Relaxed structures from a DFT study of Ag on Ru's site at the prismatic ⟨a⟩ edge dislocation in Ru (P63/mmc)

They can include metastable forms and reference structures, such as a clean host or a free molecule. Learned potentials proposed many of the starting structures, and made any amorphous part.

The defect in the dipole's cell (AgRu647), relaxed in PBEsol with the first 422 atoms held:
648
Lattice="36.5623 0 0 1.2785 27.9945 0 0 0 8.4954" pbc="T T T"
Ru 24.765 1.202 0.001
Ru 27.54 1.221 0.001
Ru 21.99 1.262 0.001
Ru 30.333 1.317 0.001
Ru 19.19 1.385 0.001
Ru 33.139 1.44 0.001
Ru 16.396 1.511 0.001
Ru 13.59 1.647 0.001
Ru 35.95 1.571 0.001
Ru 2.203 1.706 0.001
Ru 5.069 1.844 0.001
Ru 10.767 1.772 0.001
Ru 7.897 1.909 0.001
Ru 26.142 3.534 0.001
Ru 20.654 3.629 0.001
Ru 23.401 3.554 0.001
Ru 28.887 3.576 0.001
Ru 17.89 3.741 0.001
Ru 31.65 3.666 0.001
Ru 34.426 3.784 0.001
Ru 0.657 3.914 0.001
Ru 15.121 3.865 0.001
Ru 12.313 3.998 0.001
Ru 3.474 4.056 0.001
Ru 9.509 4.143 0.001
Ru 6.395 4.243 0.001
Ru 22.066 5.915 0.001
Ru 24.777 5.869 0.001
Ru 27.488 5.876 0.001
Ru 30.207 5.932 0.001
Ru 19.352 6 0.001
Ru 32.933 6.026 0.001
Ru 16.627 6.112 0.001
Ru 35.669 6.143 0.001
Ru 13.882 6.231 0.001
Ru 1.887 6.271 0.001
Ru 4.671 6.44 0
Ru 8.126 6.424 0.002
Ru 11.076 6.373 0.001
Ru 20.774 8.295 0.001
Ru 18.115 8.397 0.001
Ru 34.137 8.417 0.001
Ru 15.479 8.521 0.001
Ru 36.764 8.554 0.001
Ru 2.775 8.739 0.001
Ru 12.884 8.674 0.001
Ru 5.314 8.927 0
Ru 10.343 8.872 0.001
Ru 7.816 8.973 0
Ru 16.89 10.828 0.001
Ru 1.378 11.002 0.001
Ru 14.286 10.968 0.001
Ru 11.699 11.111 0
Ru 3.963 11.15 0
Ru 9.12 11.232 0
Ru 6.54 11.268 0
Ru 15.657 13.281 0.001
Ru 2.6 13.446 0.001
Ru 13.059 13.422 0.001
Ru 10.453 13.534 0
Ru 5.211 13.555 0
Ru 7.834 13.588 0
Ru 14.404 15.726 0.001
Ru 3.868 15.844 0.001
Ru 11.784 15.834 0.001
Ru 6.508 15.903 0
Ru 9.151 15.898 0
Ru 15.769 18.034 0.001
Ru 2.503 18.141 0.001
Ru 13.133 18.141 0.001
Ru 5.159 18.216 0.001
Ru 7.822 18.243 0
Ru 10.483 18.217 0.001
Ru 17.189 20.329 0.001
Ru 1.092 20.422 0.001
Ru 14.523 20.439 0.001
Ru 3.776 20.514 0.001
Ru 11.845 20.524 0.001
Ru 6.469 20.566 0.001
Ru 9.158 20.57 0.001
Ru 15.982 22.708 0.001
Ru 2.343 22.786 0.001
Ru 13.249 22.813 0.001
Ru 5.077 22.868 0.001
Ru 7.804 22.904 0.001
Ru 10.526 22.884 0.001
Ru 20.261 24.809 0.001
Ru 17.467 24.945 0.001
Ru 34.643 24.894 0.001
Ru 37.432 25.022 0.001
Ru 3.651 25.136 0.001
Ru 14.694 25.067 0.001
Ru 6.417 25.216 0.001
Ru 9.171 25.229 0.001
Ru 11.925 25.176 0.001
Ru 21.782 27.03 0.001
Ru 30.282 26.962 0.001
Ru 33.114 27.098 0.001
Ru 18.981 27.157 0.001
Ru 35.924 27.229 0.001
Ru 16.175 27.292 0.001
Ru 2.173 27.36 0.001
Ru 13.38 27.418 0.001
Ru 4.981 27.483 0.001
Ru 10.567 27.534 0.001
Ru 7.786 27.562 0.001
Ru 26.152 0.435 2.125
Ru 23.372 0.461 2.125
Ru 28.958 0.516 2.125
Ru 20.559 0.578 2.125
Ru 31.766 0.639 2.125
Ru 17.763 0.703 2.125
Ru 14.957 0.839 2.125
Ru 34.579 0.771 2.125
Ru 0.827 0.902 2.125
Ru 3.659 1.037 2.125
Ru 12.157 0.965 2.125
Ru 6.496 1.134 2.125
Ru 9.307 1.102 2.125
Ru 22.014 2.82 2.125
Ru 24.768 2.768 2.125
Ru 27.522 2.782 2.125
Ru 19.245 2.928 2.125
Ru 30.288 2.863 2.125
Ru 16.472 3.05 2.125
Ru 33.07 2.978 2.125
Ru 35.86 3.106 2.125
Ru 2.108 3.243 2.125
Ru 13.678 3.187 2.125
Ru 10.872 3.315 2.124
Ru 4.968 3.399 2.125
Ru 7.934 3.515 2.124
Ru 23.413 5.112 2.125
Ru 26.134 5.093 2.125
Ru 28.861 5.13 2.125
Ru 20.689 5.183 2.125
Ru 31.595 5.213 2.125
Ru 17.957 5.288 2.125
Ru 34.339 5.323 2.125
Ru 0.541 5.446 2.125
Ru 15.217 5.404 2.125
Ru 12.43 5.527 2.125
Ru 3.346 5.568 2.125
Ru 6.318 5.638 2.125
Ru 9.603 5.611 2.124
Ru 22.092 7.472 2.125
Ru 19.414 7.556 2.125
Ru 16.748 7.666 2.125
Ru 35.508 7.695 2.125
Ru 1.57 7.84 2.125
Ru 14.112 7.795 2.125
Ru 4.108 8.04 2.125
Ru 6.596 8.019 2.122
Ru 11.534 7.96 2.124
Ru 9.025 8.075 2.125
Ru 18.169 9.961 2.125
Ru 15.552 10.085 2.125
Ru 36.681 10.11 2.125
Ru 12.957 10.219 2.124
Ru 2.706 10.267 2.124
Ru 5.28 10.43 2.124
Ru 10.38 10.374 2.124
Ru 7.823 10.495 2.124
Ru 16.926 12.399 2.125
Ru 14.328 12.541 2.125
Ru 1.331 12.571 2.125
Ru 3.927 12.704 2.124
Ru 11.735 12.678 2.124
Ru 6.529 12.803 2.124
Ru 9.135 12.777 2.124
Ru 15.679 14.852 2.125
Ru 2.579 14.997 2.124
Ru 13.073 14.981 2.124
Ru 5.198 15.096 2.124
Ru 7.83 15.126 2.124
Ru 10.457 15.081 2.124
Ru 14.427 17.294 2.125
Ru 3.847 17.399 2.124
Ru 11.796 17.395 2.124
Ru 6.497 17.454 2.124
Ru 9.149 17.451 2.124
Ru 15.822 19.598 2.125
Ru 2.46 19.695 2.125
Ru 13.163 19.7 2.124
Ru 5.136 19.769 2.124
Ru 7.815 19.795 2.124
Ru 10.493 19.772 2.124
Ru 17.312 21.883 2.125
Ru 1.005 21.973 2.125
Ru 14.585 21.995 2.125
Ru 3.73 22.066 2.125
Ru 6.45 22.121 2.124
Ru 9.16 22.127 2.124
Ru 11.872 22.081 2.124
Ru 18.818 24.131 2.125
Ru 36.076 24.216 2.125
Ru 2.289 24.333 2.125
Ru 16.049 24.255 2.125
Ru 5.052 24.422 2.124
Ru 10.537 24.442 2.125
Ru 13.284 24.367 2.125
Ru 7.796 24.463 2.124
Ru 20.35 26.348 2.125
Ru 34.553 26.429 2.125
Ru 17.544 26.485 2.125
Ru 14.748 26.611 2.125
Ru 37.363 26.559 2.125
Ru 3.606 26.682 2.125
Ru 11.949 26.733 2.125
Ru 6.4 26.777 2.125
Ru 9.174 26.795 2.124
Ru 24.765 1.202 4.249
Ru 27.54 1.221 4.249
Ru 21.99 1.262 4.249
Ru 30.333 1.317 4.249
Ru 19.19 1.385 4.249
Ru 33.139 1.44 4.249
Ru 16.396 1.511 4.249
Ru 13.59 1.647 4.249
Ru 35.95 1.571 4.249
Ru 2.203 1.706 4.249
Ru 5.069 1.844 4.248
Ru 10.767 1.772 4.249
Ru 7.897 1.909 4.248
Ru 26.142 3.534 4.249
Ru 20.654 3.629 4.249
Ru 23.401 3.554 4.249
Ru 28.887 3.576 4.249
Ru 17.89 3.741 4.249
Ru 31.65 3.666 4.249
Ru 34.426 3.784 4.249
Ru 0.657 3.914 4.249
Ru 15.121 3.864 4.249
Ru 12.313 3.998 4.249
Ru 3.474 4.056 4.248
Ru 9.509 4.143 4.249
Ru 6.395 4.243 4.249
Ru 22.066 5.915 4.249
Ru 24.777 5.869 4.249
Ru 27.488 5.876 4.249
Ru 30.207 5.932 4.249
Ru 19.352 6 4.249
Ru 32.933 6.026 4.249
Ru 16.627 6.112 4.249
Ru 35.669 6.143 4.249
Ru 13.882 6.231 4.248
Ru 1.887 6.271 4.248
Ru 4.671 6.439 4.248
Ru 8.126 6.424 4.25
Ru 11.076 6.373 4.249
Ru 20.774 8.295 4.249
Ru 18.115 8.397 4.249
Ru 34.137 8.417 4.249
Ru 15.479 8.521 4.249
Ru 36.764 8.554 4.249
Ru 2.775 8.739 4.248
Ru 12.884 8.674 4.248
Ru 5.314 8.927 4.248
Ru 10.343 8.872 4.249
Ru 7.816 8.973 4.247
Ru 16.89 10.828 4.249
Ru 1.378 11.002 4.248
Ru 14.286 10.968 4.249
Ru 11.699 11.111 4.248
Ru 3.963 11.15 4.248
Ru 9.12 11.232 4.248
Ru 6.54 11.268 4.248
Ru 15.657 13.281 4.249
Ru 2.6 13.446 4.248
Ru 13.059 13.422 4.248
Ru 10.453 13.534 4.248
Ru 5.211 13.555 4.248
Ru 7.834 13.588 4.248
Ru 14.404 15.726 4.248
Ru 3.868 15.844 4.248
Ru 11.784 15.834 4.248
Ru 6.508 15.903 4.248
Ru 9.151 15.898 4.248
Ru 15.769 18.034 4.249
Ru 2.503 18.141 4.248
Ru 13.133 18.141 4.248
Ru 5.159 18.216 4.248
Ru 7.822 18.243 4.248
Ru 10.483 18.217 4.248
Ru 17.189 20.329 4.249
Ru 1.092 20.422 4.249
Ru 14.523 20.439 4.248
Ru 3.776 20.514 4.248
Ru 11.845 20.524 4.248
Ru 6.469 20.566 4.248
Ru 9.158 20.57 4.248
Ru 15.982 22.708 4.249
Ru 2.343 22.786 4.249
Ru 13.249 22.813 4.248
Ru 5.077 22.868 4.248
Ru 7.804 22.904 4.248
Ru 10.526 22.884 4.248
Ru 20.261 24.809 4.249
Ru 17.467 24.945 4.249
Ru 34.643 24.894 4.249
Ru 37.432 25.022 4.249
Ru 3.651 25.136 4.249
Ru 14.694 25.067 4.249
Ru 6.417 25.216 4.248
Ru 9.171 25.229 4.248
Ru 11.925 25.176 4.248
Ru 21.782 27.03 4.249
Ru 30.282 26.962 4.249
Ru 33.114 27.098 4.249
Ru 18.981 27.157 4.249
Ru 35.924 27.229 4.249
Ru 16.175 27.292 4.249
Ru 2.173 27.36 4.249
Ru 13.38 27.418 4.249
Ru 4.981 27.483 4.249
Ru 10.567 27.534 4.248
Ru 7.786 27.562 4.248
Ru 26.152 0.435 6.373
Ru 23.372 0.461 6.373
Ru 28.958 0.516 6.373
Ru 20.559 0.578 6.373
Ru 31.766 0.639 6.373
Ru 17.763 0.703 6.373
Ru 14.957 0.839 6.372
Ru 34.579 0.771 6.373
Ru 0.827 0.902 6.372
Ru 3.659 1.037 6.372
Ru 12.157 0.965 6.373
Ru 6.496 1.134 6.372
Ru 9.307 1.102 6.372
Ru 22.014 2.82 6.373
Ru 24.768 2.768 6.373
Ru 27.522 2.782 6.373
Ru 19.245 2.928 6.373
Ru 30.288 2.863 6.373
Ru 16.472 3.05 6.373
Ru 33.07 2.978 6.373
Ru 35.86 3.106 6.372
Ru 2.108 3.243 6.372
Ru 13.678 3.187 6.373
Ru 10.872 3.315 6.372
Ru 4.968 3.399 6.372
Ru 7.934 3.515 6.372
Ru 23.413 5.112 6.373
Ru 26.134 5.093 6.373
Ru 28.861 5.13 6.373
Ru 20.689 5.183 6.373
Ru 31.595 5.213 6.373
Ru 17.957 5.288 6.373
Ru 34.339 5.323 6.372
Ru 0.541 5.446 6.372
Ru 15.217 5.404 6.373
Ru 12.43 5.527 6.373
Ru 3.346 5.568 6.373
Ru 6.318 5.638 6.373
Ru 9.602 5.611 6.372
Ru 22.092 7.472 6.373
Ru 19.414 7.556 6.373
Ru 16.748 7.666 6.373
Ru 35.508 7.695 6.373
Ru 1.57 7.84 6.373
Ru 14.112 7.795 6.372
Ru 4.108 8.04 6.372
Ru 6.596 8.019 6.37
Ru 11.534 7.96 6.372
Ru 9.025 8.075 6.372
Ru 18.169 9.961 6.373
Ru 15.552 10.085 6.372
Ru 36.681 10.11 6.372
Ru 12.957 10.219 6.372
Ru 2.706 10.267 6.372
Ru 5.28 10.43 6.371
Ru 10.38 10.374 6.372
Ru 7.823 10.495 6.371
Ru 16.926 12.399 6.372
Ru 14.328 12.541 6.372
Ru 1.331 12.571 6.372
Ru 3.927 12.704 6.372
Ru 11.735 12.678 6.372
Ru 6.529 12.803 6.371
Ru 9.135 12.777 6.371
Ru 15.679 14.852 6.372
Ru 2.579 14.997 6.372
Ru 13.073 14.981 6.372
Ru 5.198 15.096 6.371
Ru 7.83 15.126 6.372
Ru 10.457 15.081 6.371
Ru 14.427 17.294 6.372
Ru 3.847 17.399 6.372
Ru 11.796 17.395 6.372
Ru 6.497 17.454 6.372
Ru 9.149 17.451 6.372
Ru 15.822 19.598 6.372
Ru 2.46 19.695 6.372
Ru 13.163 19.7 6.372
Ru 5.136 19.769 6.372
Ru 7.815 19.795 6.372
Ru 10.493 19.772 6.372
Ru 17.312 21.883 6.372
Ru 1.005 21.973 6.372
Ru 14.585 21.995 6.372
Ru 3.73 22.066 6.372
Ru 6.45 22.121 6.372
Ru 9.16 22.127 6.372
Ru 11.872 22.081 6.372
Ru 18.818 24.131 6.372
Ru 36.076 24.216 6.373
Ru 2.289 24.333 6.372
Ru 16.049 24.255 6.372
Ru 5.052 24.422 6.372
Ru 10.537 24.442 6.372
Ru 13.284 24.367 6.372
Ru 7.796 24.463 6.372
Ru 20.35 26.348 6.372
Ru 34.553 26.429 6.373
Ru 17.544 26.485 6.372
Ru 14.748 26.611 6.372
Ru 37.363 26.559 6.372
Ru 3.606 26.682 6.372
Ru 11.949 26.733 6.372
Ru 6.4 26.777 6.372
Ru 9.174 26.795 6.372
Ru 23.444 8.222 0.001
Ru 26.121 8.199 0.001
Ru 28.802 8.226 0.001
Ru 31.478 8.302 0.001
Ru 24.786 10.542 0.003
Ru 27.44 10.536 0.002
Ru 22.142 10.6 0.002
Ru 30.091 10.596 0.003
Ru 19.509 10.702 0.001
Ru 32.725 10.704 0.002
Ru 35.343 10.842 0.001
Ru 23.478 12.916 0.001
Ru 20.864 13.016 0.002
Ru 31.357 13.003 0.001
Ru 18.257 13.143 0.001
Ru 33.964 13.14 0.002
Ru 36.562 13.296 0.001
Ru 24.807 15.222 0.001
Ru 22.203 15.317 -0.001
Ru 30.003 15.297 0.003
Ru 32.604 15.428 0
Ru 19.61 15.455 0.002
Ru 17.011 15.595 0.001
Ru 35.199 15.591 0.002
Ru 1.246 15.731 0.001
Ru 23.556 17.624 0.002
Ru 31.235 17.734 0.001
Ru 20.982 17.776 0.003
Ru 18.386 17.911 0.002
Ru 33.817 17.889 0.003
Ru 36.431 18.025 0.001
Ru 24.913 19.929 0.02
Ru 22.403 20.038 0
Ru 29.832 19.966 0.008
Ru 19.825 20.2 0.002
Ru 32.37 20.162 0
Ru 34.993 20.304 0.002
Ru 24.323 22.389 0.002
Ru 27.632 22.354 0.011
Ru 30.598 22.435 0.002
Ru 21.505 22.469 0.001
Ru 18.72 22.591 0.001
Ru 33.402 22.554 0.001
Ru 36.163 22.677 0.001
Ru 26.007 24.475 0.001
Ru 28.972 24.6 0.002
Ru 23.06 24.685 0
Ru 31.835 24.758 0.001
Ru 24.633 26.892 0.001
Ru 27.442 26.862 0.001
Ru 24.779 7.426 2.125
Ru 27.47 7.43 2.125
Ru 30.161 7.484 2.125
Ru 32.846 7.576 2.125
Ru 26.114 9.748 2.125
Ru 23.451 9.774 2.125
Ru 28.78 9.776 2.125
Ru 20.803 9.856 2.125
Ru 31.436 9.853 2.125
Ru 34.069 9.975 2.125
Ru 24.791 12.103 2.126
Ru 27.43 12.086 2.125
Ru 22.153 12.16 2.125
Ru 30.063 12.159 2.125
Ru 19.534 12.27 2.125
Ru 32.69 12.265 2.125
Ru 35.298 12.409 2.125
Ru 26.088 14.364 2.126
Ru 28.737 14.398 2.126
Ru 23.485 14.468 2.126
Ru 20.878 14.575 2.125
Ru 31.333 14.559 2.125
Ru 18.281 14.714 2.125
Ru 33.936 14.703 2.125
Ru 36.533 14.859 2.125
Ag 27.403 16.694 2.126
Ru 24.801 16.774 2.126
Ru 22.252 16.884 2.125
Ru 29.996 16.864 2.126
Ru 19.649 17.029 2.125
Ru 32.548 16.998 2.125
Ru 17.048 17.167 2.125
Ru 35.159 17.157 2.125
Ru 1.211 17.294 2.125
Ru 23.599 19.122 2.125
Ru 26.151 19.067 2.126
Ru 28.6 19.117 2.126
Ru 21.059 19.326 2.125
Ru 31.161 19.259 2.125
Ru 33.732 19.448 2.125
Ru 18.46 19.473 2.125
Ru 36.362 19.582 2.125
Ru 22.855 21.624 2.125
Ru 25.781 21.586 2.122
Ru 29.3 21.56 2.126
Ru 32.06 21.732 2.125
Ru 20.053 21.765 2.125
Ru 34.834 21.856 2.125
Ru 27.549 23.755 2.125
Ru 24.417 23.866 2.124
Ru 21.626 23.998 2.125
Ru 30.471 23.955 2.125
Ru 33.285 24.086 2.125
Ru 26.045 26.084 2.125
Ru 23.169 26.225 2.125
Ru 28.869 26.155 2.125
Ru 31.74 26.295 2.125
Ru 23.444 8.222 4.249
Ru 26.121 8.199 4.25
Ru 28.803 8.226 4.25
Ru 31.478 8.302 4.249
Ru 24.785 10.542 4.248
Ru 27.44 10.536 4.249
Ru 22.142 10.601 4.248
Ru 30.091 10.596 4.248
Ru 19.509 10.702 4.249
Ru 32.725 10.704 4.249
Ru 35.343 10.842 4.249
Ru 20.864 13.016 4.249
Ru 18.257 13.143 4.249
Ru 33.964 13.14 4.248
Ru 36.562 13.296 4.248
Ru 30.003 15.298 4.248
Ru 19.61 15.455 4.248
Ru 17.011 15.596 4.249
Ru 35.199 15.591 4.248
Ru 1.246 15.731 4.248
Ru 23.556 17.624 4.248
Ru 31.235 17.734 4.25
Ru 20.981 17.776 4.248
Ru 18.386 17.91 4.249
Ru 33.817 17.889 4.247
Ru 36.431 18.025 4.249
Ru 24.913 19.929 4.23
Ru 29.831 19.966 4.242
Ru 19.825 20.2 4.248
Ru 32.37 20.162 4.25
Ru 34.994 20.303 4.248
Ru 24.324 22.389 4.248
Ru 27.632 22.354 4.238
Ru 30.598 22.435 4.248
Ru 21.505 22.469 4.249
Ru 18.72 22.591 4.249
Ru 33.402 22.555 4.25
Ru 36.163 22.677 4.249
Ru 28.972 24.6 4.248
Ru 31.836 24.758 4.25
Ru 24.633 26.892 4.249
Ru 27.442 26.862 4.249
Ru 23.478 12.916 4.25
Ru 26.104 12.861 4.253
Ru 28.741 12.892 4.253
Ru 31.357 13.004 4.25
Ru 24.807 15.222 4.25
Ru 27.405 15.172 4.298
Ru 22.203 15.318 4.251
Ru 32.604 15.428 4.251
Ru 26.114 17.515 4.293
Ru 28.659 17.585 4.292
Ru 22.403 20.038 4.251
Ru 27.343 19.985 4.315
Ru 26.007 24.475 4.251
Ru 23.061 24.685 4.25
Ru 24.779 7.425 6.373
Ru 27.47 7.43 6.373
Ru 30.162 7.483 6.373
Ru 32.846 7.576 6.373
Ru 23.452 9.776 6.373
Ru 26.114 9.751 6.373
Ru 28.78 9.778 6.373
Ru 20.803 9.855 6.373
Ru 31.435 9.855 6.373
Ru 34.07 9.974 6.373
Ru 24.783 12.093 6.373
Ru 27.43 12.086 6.373
Ru 30.072 12.149 6.373
Ru 22.151 12.161 6.373
Ru 19.533 12.269 6.373
Ru 32.692 12.266 6.373
Ru 35.299 12.409 6.373
Ru 26.095 14.396 6.373
Ru 28.734 14.43 6.373
Ru 23.484 14.462 6.373
Ru 20.876 14.573 6.373
Ru 31.335 14.554 6.373
Ru 18.28 14.714 6.373
Ru 33.937 14.702 6.373
Ru 36.534 14.859 6.373
Ru 27.399 16.728 6.373
Ru 24.809 16.765 6.373
Ru 29.983 16.849 6.374
Ru 22.237 16.885 6.373
Ru 19.65 17.028 6.373
Ru 32.562 16.996 6.373
Ru 17.047 17.166 6.373
Ru 35.158 17.157 6.373
Ru 1.212 17.294 6.372
Ru 26.107 19.025 6.374
Ru 23.591 19.126 6.373
Ru 28.635 19.071 6.374
Ru 21.052 19.321 6.373
Ru 31.169 19.261 6.373
Ru 33.738 19.445 6.373
Ru 18.458 19.473 6.373
Ru 36.364 19.582 6.373
Ru 22.86 21.624 6.372
Ru 25.797 21.571 6.372
Ru 29.28 21.555 6.373
Ru 32.055 21.73 6.373
Ru 20.053 21.764 6.373
Ru 34.834 21.856 6.373
Ru 27.55 23.744 6.372
Ru 24.423 23.856 6.372
Ru 30.466 23.946 6.373
Ru 21.624 23.998 6.372
Ru 33.285 24.086 6.373
Ru 26.045 26.083 6.373
Ru 23.17 26.226 6.373
Ru 28.869 26.153 6.373
Ru 31.738 26.294 6.373
Ru 27.405 15.172 8.449
Ru 27.343 19.985 8.435
Ru 26.104 12.861 8.493
Ru 28.741 12.892 8.494
Ru 26.114 17.514 8.455
Ru 28.659 17.586 8.455
